Relaxed structures from a DFT study of interstitial H at the intrinsic stacking fault on (111) in SiC (F-43m)

They can include metastable forms, forms that only their symmetry keeps from distorting, and reference structures, such as a clean host or a free molecule. Many lattices were held, and may come from another functional. Learned potentials proposed many of the starting structures, and made any amorphous part.

A periodic cell with the fault and a point defect at one site (132 C, 1 H and 132 Si atoms, charge +1), relaxed in r2SCAN:
265
Lattice="9.2362 -5.3325 0 0 10.6651 0 0 0 27.6685" pbc="T T T"
C 7.694 -2.667 1.876
C 3.077 -0.001 1.876
C 6.155 -0.001 1.876
C 9.234 -0.001 1.876
C 1.537 2.665 1.876
C 4.616 2.665 1.876
C 7.695 2.666 1.876
C 3.076 5.332 1.876
C 6.155 5.332 1.876
C 9.234 5.332 1.876
C 1.537 7.998 1.876
C 4.616 7.998 1.876
Si 9.234 -3.556 2.503
Si 4.616 -0.89 2.503
Si 7.694 -0.89 2.503
Si 3.076 1.777 2.503
Si 6.155 1.777 2.503
Si 9.234 1.777 2.503
Si 1.537 4.443 2.503
Si 4.616 4.443 2.503
Si 7.695 4.443 2.503
Si 3.076 7.109 2.503
Si 6.155 7.109 2.503
Si 1.537 9.776 2.503
C 9.234 -3.556 4.39
C 4.616 -0.89 4.39
C 7.695 -0.89 4.389
C 3.077 1.776 4.39
C 6.155 1.776 4.389
C 9.234 1.777 4.39
C 1.537 4.443 4.39
C 4.616 4.443 4.39
C 7.695 4.443 4.389
C 3.077 7.109 4.39
C 6.155 7.109 4.39
C 1.537 9.775 4.389
Si 6.155 -1.779 5.014
Si 9.234 -1.779 5.014
Si 1.537 0.888 5.014
Si 4.616 0.888 5.014
Si 7.695 0.888 5.014
Si 3.077 3.554 5.014
Si 6.155 3.554 5.014
Si 9.234 3.554 5.014
Si 1.537 6.22 5.014
Si 4.616 6.22 5.014
Si 7.695 6.22 5.014
Si 3.077 8.887 5.014
C 6.155 -1.779 6.903
C 9.234 -1.779 6.903
C 1.537 0.887 6.903
C 4.616 0.887 6.903
C 7.694 0.887 6.903
C 3.076 3.553 6.903
C 6.155 3.553 6.903
C 9.234 3.554 6.903
C 1.537 6.22 6.903
C 4.616 6.22 6.903
C 7.694 6.22 6.903
C 3.076 8.886 6.903
Si 7.694 -2.668 7.525
Si 3.076 -0.002 7.525
Si 6.155 -0.002 7.525
Si 9.234 -0.001 7.525
Si 1.537 2.665 7.525
Si 4.616 2.665 7.525
Si 7.694 2.665 7.525
Si 3.076 5.331 7.525
Si 6.155 5.331 7.526
Si 9.233 5.331 7.525
Si 1.537 7.997 7.525
Si 4.616 7.997 7.525
C 7.693 -2.668 9.416
C 3.075 -0.003 9.416
C 6.154 -0.002 9.416
C 9.233 -0.002 9.416
C 1.536 2.664 9.416
C 4.615 2.664 9.416
C 7.694 2.664 9.416
C 3.076 5.33 9.416
C 6.154 5.33 9.417
C 9.232 5.33 9.416
C 1.536 7.996 9.416
C 4.615 7.996 9.416
Si 9.231 -3.557 10.034
Si 4.615 -0.892 10.035
Si 7.693 -0.891 10.036
Si 3.075 1.775 10.034
Si 6.155 1.776 10.036
Si 9.233 1.775 10.037
Si 1.535 4.442 10.035
Si 4.615 4.442 10.036
Si 7.693 4.441 10.038
Si 3.076 7.108 10.036
Si 6.154 7.108 10.037
Si 1.536 9.773 10.034
C 9.23 -3.557 11.926
C 4.615 -0.894 11.927
C 7.693 -0.892 11.929
C 3.074 1.774 11.929
C 6.155 1.775 11.929
C 9.232 1.775 11.929
C 1.534 4.442 11.927
C 4.615 4.442 11.929
C 7.692 4.44 11.931
C 3.075 7.107 11.929
C 6.154 7.107 11.929
C 1.535 9.771 11.926
Si 1.53 0.882 12.539
Si 4.618 0.882 12.544
Si 3.073 3.556 12.545
Si 6.155 -1.782 12.553
Si 9.232 -1.78 12.552
Si 7.694 0.885 12.554
Si 6.153 3.552 12.555
Si 9.232 3.552 12.554
Si 1.535 6.22 12.553
Si 4.614 6.22 12.554
Si 7.692 6.218 12.554
Si 3.075 8.884 12.552
C 1.523 0.878 14.438
C 4.614 0.88 14.445
C 3.07 3.552 14.448
C 6.155 -1.783 14.45
C 9.231 -1.781 14.451
C 7.693 0.885 14.453
C 6.151 3.551 14.458
C 9.232 3.553 14.453
C 1.535 6.22 14.451
C 4.613 6.219 14.453
C 7.693 6.218 14.453
C 3.074 8.884 14.451
Si 3.057 1.761 14.994
Si 9.23 -3.556 15.073
Si 4.616 -0.901 15.069
Si 7.692 -0.892 15.078
Si 6.156 1.77 15.073
Si 9.232 1.777 15.077
Si 1.529 4.446 15.068
Si 4.611 4.445 15.072
Si 7.693 4.441 15.078
Si 3.074 7.107 15.078
Si 6.156 7.106 15.077
Si 1.536 9.771 15.073
C 3.112 1.787 16.927
H 4.049 2.381 16.854
C 1.553 -0.871 16.973
C 4.621 -0.924 16.968
C 7.692 -0.889 16.974
C 0.019 1.782 16.972
C 6.147 1.766 16.979
C 9.233 1.79 16.972
C 4.602 4.441 16.98
C 7.693 4.442 16.974
C 1.509 4.464 16.969
C 3.076 7.107 16.974
C 6.165 7.101 16.973
Si 6.169 -1.796 17.607
Si 9.222 -1.774 17.609
Si 4.683 0.786 17.646
Si 1.522 0.883 17.628
Si 7.704 0.888 17.607
Si 6.161 3.557 17.615
Si 9.234 3.563 17.606
Si 1.528 6.243 17.607
Si 4.621 6.23 17.608
Si 7.702 6.216 17.606
Si 3.076 8.876 17.608
Si 3.019 3.673 17.655
C 7.7 -4.444 19.487
C 6.158 -1.78 19.489
C 9.233 -1.776 19.489
C 1.55 0.897 19.489
C 4.617 0.881 19.496
C 7.697 0.89 19.488
C 3.07 3.559 19.499
C 6.156 3.555 19.49
C 1.537 6.225 19.489
C 4.618 6.222 19.489
C 0.001 8.891 19.487
C 3.078 8.886 19.489
Si 4.618 -2.666 20.125
Si 7.696 -2.668 20.126
Si 3.078 -0.009 20.132
Si 6.168 -0.007 20.132
Si 9.235 0.002 20.125
Si 1.529 2.671 20.133
Si 4.622 2.668 20.122
Si 7.699 2.667 20.124
Si 3.077 5.348 20.133
Si 6.158 5.335 20.124
Si 9.234 5.332 20.123
Si 1.537 8.001 20.126
C 4.617 -2.666 22.004
C 7.696 -2.667 22.005
C 0.002 0.002 22.002
C 3.078 -0.001 22.006
C 6.157 -0.001 22.006
C 9.235 0 22.004
C 1.537 2.667 22.006
C 4.615 2.665 21.999
C 7.696 2.667 22.003
C 3.077 5.334 22.007
C 6.157 5.333 22.003
C 1.538 7.999 22.005
Si 6.156 -3.555 22.638
Si 9.234 -3.555 22.639
Si 4.618 -0.89 22.639
Si 7.697 -0.89 22.639
Si 3.077 1.777 22.637
Si 6.157 1.778 22.636
Si 9.235 1.778 22.638
Si 1.537 4.445 22.639
Si 4.618 4.444 22.636
Si 7.697 4.444 22.636
Si 3.077 7.113 22.639
Si 1.538 9.776 22.639
C 9.234 -3.555 24.518
C 1.538 -0.889 24.518
C 4.616 -0.889 24.518
C 7.695 -0.889 24.518
C 3.077 1.778 24.516
C 6.155 1.778 24.515
C 9.234 1.777 24.517
C 1.538 4.444 24.518
C 4.617 4.443 24.515
C 7.696 4.444 24.515
C 3.077 7.11 24.518
C 6.156 7.11 24.517
Si 6.156 -1.778 25.149
Si 9.234 -1.778 25.15
Si 1.538 0.889 25.149
Si 4.616 0.889 25.148
Si 7.695 0.889 25.148
Si 3.077 3.555 25.148
Si 6.156 3.555 25.148
Si 9.234 3.555 25.149
Si 1.537 6.221 25.149
Si 4.616 6.221 25.148
Si 7.695 6.221 25.149
Si 3.077 8.887 25.15
C 6.155 -1.778 27.031
C 9.234 -1.778 27.031
C 1.537 0.888 27.031
C 4.616 0.888 27.031
C 7.694 0.888 27.031
C 3.077 3.554 27.031
C 6.155 3.555 27.03
C 9.234 3.555 27.031
C 1.537 6.221 27.031
C 4.616 6.22 27.031
C 7.694 6.221 27.031
C 3.076 8.887 27.031
Si 7.694 -2.667 27.66
Si 3.076 -0.001 27.66
Si 6.155 -0.001 27.66
Si 9.234 -0.001 27.66
Si 1.537 2.666 27.661
Si 4.616 2.666 27.66
Si 7.694 2.666 27.66
Si 3.076 5.332 27.66
Si 6.155 5.332 27.66
Si 9.234 5.332 27.66
Si 1.537 7.998 27.661
Si 4.616 7.998 27.66

A periodic cell with the fault and a point defect at one site (132 C, 1 H and 132 Si atoms, charge +1), relaxed in r2SCAN:
265
Lattice="9.2362 -5.3325 0 0 10.6651 0 0 0 27.6685" pbc="T T T"
Si 7.699 -2.666 -0.002
Si 3.081 0.002 -0.003
Si 6.16 0.001 -0.003
Si 3.08 5.335 -0.003
Si 1.541 8.001 -0.002
C 4.618 -2.665 1.88
C 7.697 -2.666 1.88
C 0 0.001 1.88
C 3.079 0.001 1.88
C 6.158 0.001 1.88
C 1.54 2.667 1.88
C 4.619 2.667 1.879
C 7.697 2.667 1.879
C 0 5.333 1.88
C 3.079 5.334 1.88
C 6.158 5.333 1.879
C 1.54 8 1.88
Si 6.157 -3.555 2.507
Si 1.54 -0.888 2.508
Si 4.619 -0.888 2.508
Si 7.697 -0.889 2.508
Si 0 1.778 2.508
Si 3.079 1.779 2.508
Si 6.158 1.778 2.508
Si 1.54 4.445 2.508
Si 4.618 4.444 2.508
Si 7.697 4.444 2.507
Si 0 7.111 2.508
Si 3.079 7.111 2.508
C 6.156 -3.555 4.392
C 9.235 -3.555 4.393
C 1.538 -0.889 4.393
C 4.617 -0.889 4.393
C 7.696 -0.889 4.393
C 3.078 1.778 4.393
C 6.157 1.777 4.393
C 9.235 1.777 4.393
C 1.538 4.444 4.393
C 4.617 4.444 4.392
C 7.696 4.443 4.392
C 3.078 7.111 4.393
Si 3.078 -1.777 5.019
Si 6.156 -1.778 5.018
Si 9.235 -1.778 5.018
Si 1.538 0.889 5.019
Si 4.617 0.889 5.018
Si 7.696 0.888 5.019
Si 3.077 3.555 5.018
Si 6.156 3.555 5.018
Si 9.235 3.555 5.018
Si 1.538 6.221 5.019
Si 4.617 6.221 5.018
Si 7.695 6.221 5.018
C 6.155 -1.779 6.905
C 9.234 -1.779 6.906
C 1.537 0.888 6.906
C 4.616 0.888 6.906
C 7.694 0.888 6.906
C 3.076 3.554 6.906
C 6.155 3.554 6.905
C 9.234 3.554 6.906
C 1.537 6.22 6.906
C 4.615 6.22 6.905
C 7.694 6.22 6.906
C 3.076 8.887 6.906
Si 7.694 -2.668 7.529
Si 3.076 -0.001 7.529
Si 6.155 -0.001 7.529
Si 9.233 -0.002 7.529
Si 1.537 2.665 7.529
Si 4.615 2.665 7.529
Si 7.694 2.665 7.529
Si 3.076 5.331 7.529
Si 6.154 5.331 7.529
Si 9.233 5.331 7.529
Si 1.536 7.998 7.529
Si 4.615 7.998 7.529
C 7.692 -2.669 9.418
C 3.074 -0.002 9.418
C 6.153 -0.002 9.418
C 9.231 -0.003 9.418
C 1.535 2.664 9.419
C 4.614 2.664 9.418
C 7.692 2.663 9.418
C 3.074 5.33 9.418
C 6.153 5.33 9.418
C 9.231 5.33 9.419
C 1.534 7.996 9.419
C 4.613 7.997 9.418
Si 9.231 -3.558 10.039
Si 4.614 -0.891 10.039
Si 7.692 -0.891 10.039
Si 3.074 1.775 10.039
Si 6.153 1.775 10.039
Si 9.231 1.774 10.039
Si 1.534 4.441 10.039
Si 4.613 4.442 10.039
Si 7.691 4.441 10.038
Si 3.074 7.107 10.039
Si 6.152 7.108 10.039
Si 1.535 9.774 10.038
C 9.229 -3.559 11.931
C 4.612 -0.892 11.93
C 7.69 -0.892 11.93
C 3.072 1.774 11.931
C 6.151 1.774 11.93
C 9.23 1.773 11.93
C 1.533 4.441 11.93
C 4.611 4.441 11.93
C 7.689 4.44 11.929
C 3.072 7.106 11.93
C 6.15 7.107 11.929
C 1.533 9.772 11.931
Si 6.151 -1.781 12.555
Si 9.229 -1.779 12.551
Si 1.532 0.885 12.551
Si 4.613 0.885 12.553
Si 7.69 0.885 12.556
Si 9.227 3.549 12.551
Si 3.072 3.553 12.553
Si 6.15 3.551 12.555
Si 1.533 6.218 12.556
Si 4.611 6.218 12.556
Si 7.687 6.217 12.551
Si 3.074 8.883 12.551
C 9.227 -1.777 14.449
C 9.224 3.548 14.448
C 7.683 6.216 14.448
C 3.074 8.881 14.449
C 6.15 -1.781 14.453
C 1.529 0.884 14.455
C 4.612 0.884 14.451
C 7.687 0.884 14.453
C 3.07 3.554 14.451
C 6.148 3.551 14.452
C 1.531 6.218 14.453
C 4.609 6.217 14.453
Si 9.214 -3.552 15.051
Si 4.612 -0.894 15.076
Si 7.687 -0.891 15.079
Si 3.078 1.778 15.057
Si 6.15 1.774 15.078
Si 9.226 1.77 15.076
Si 1.531 4.442 15.076
Si 4.61 4.441 15.077
Si 7.686 4.439 15.074
Si 3.07 7.105 15.079
Si 6.145 7.107 15.076
Si 1.53 9.757 15.051
C 9.204 -3.549 16.96
C 4.612 -0.895 16.974
C 7.69 -0.894 16.977
C 3.062 1.769 16.968
C 6.146 1.773 16.976
C 9.226 1.771 16.972
C 1.53 4.443 16.974
C 4.607 4.438 16.975
C 7.686 4.439 16.971
C 3.07 7.108 16.976
C 6.145 7.107 16.972
C 1.527 9.747 16.96
Si 1.482 0.856 17.403
Si 6.153 -1.783 17.602
Si 9.23 -1.769 17.604
Si 4.619 0.875 17.598
Si 7.688 0.885 17.601
Si 9.216 3.54 17.593
Si 3.066 3.565 17.598
Si 6.146 3.55 17.601
Si 1.531 6.222 17.602
Si 4.609 6.218 17.601
Si 7.672 6.214 17.593
Si 3.083 8.88 17.603
H 2.328 1.358 18.835
C 7.704 -4.439 19.479
C 6.157 -1.778 19.489
C 9.23 -1.773 19.493
C 1.587 0.917 19.539
C 4.613 0.884 19.493
C 7.696 0.894 19.487
C 3.071 3.555 19.494
C 6.155 3.555 19.487
C 1.537 6.223 19.489
C 4.621 6.22 19.487
C 0.007 8.894 19.479
C 3.079 8.882 19.493
Si 7.692 -2.662 20.125
Si 6.164 0 20.124
Si 9.233 0.011 20.125
Si 4.62 2.668 20.129
Si 7.694 2.669 20.12
Si 3.08 5.341 20.124
Si 6.157 5.331 20.12
Si 9.214 5.322 20.102
Si 1.54 7.995 20.125
Si 4.625 7.992 20.125
Si 3.131 -0.047 20.183
Si 1.523 2.738 20.185
C 4.623 -2.664 22.007
C 7.699 -2.664 22.006
C 0.02 0.012 21.98
C 3.091 -0.003 22.034
C 6.162 0.002 22.006
C 1.542 2.68 22.035
C 4.621 2.669 22.007
C 7.702 2.671 22.001
C 0.003 5.337 22.008
C 3.082 5.337 22.006
C 6.164 5.336 22.001
C 1.542 8.001 22.005
Si 6.161 -3.554 22.641
Si 1.545 -0.891 22.643
Si 7.701 -0.886 22.641
Si -0.001 1.784 22.644
Si 6.163 1.781 22.639
Si 4.623 4.448 22.639
Si 7.703 4.448 22.629
Si 0.002 7.114 22.641
Si 3.083 7.114 22.641
Si 4.634 -0.893 22.654
Si 3.089 1.784 22.652
Si 1.543 4.461 22.655
C 6.162 -3.553 24.521
C 1.541 -0.886 24.52
C 4.625 -0.888 24.528
C 7.701 -0.887 24.521
C 0.003 1.778 24.521
C 3.083 1.781 24.526
C 6.162 1.78 24.519
C 4.622 4.447 24.519
C 7.705 4.449 24.511
C 1.543 4.45 24.529
C 0.003 7.113 24.521
C 3.082 7.113 24.521
Si 6.163 3.558 25.148
Si 7.7 -4.442 25.153
Si 3.083 -1.775 25.155
Si 6.164 -1.777 25.157
Si 1.543 0.891 25.155
Si 4.624 0.891 25.156
Si 7.701 0.891 25.153
Si 0.003 3.558 25.155
Si 3.084 3.56 25.156
Si 1.542 6.227 25.157
Si 4.622 6.224 25.153
Si 0.003 8.89 25.153
C 7.699 -4.443 27.034
C 3.08 -1.775 27.035
C 6.161 -1.777 27.037
C 1.541 0.89 27.035
C 4.621 0.891 27.036
C 7.699 0.89 27.034
C 0.002 3.556 27.035
C 3.081 3.557 27.036
C 6.161 3.557 27.031
C 1.541 6.225 27.037
C 4.62 6.223 27.034
C 0.002 8.89 27.034
Si 4.62 -2.665 27.665
Si 0.001 0.001 27.665
Si 1.542 2.668 27.666
Si 4.621 2.669 27.664
Si 7.699 2.668 27.664
Si 0.002 5.334 27.665
Si 6.159 5.334 27.664
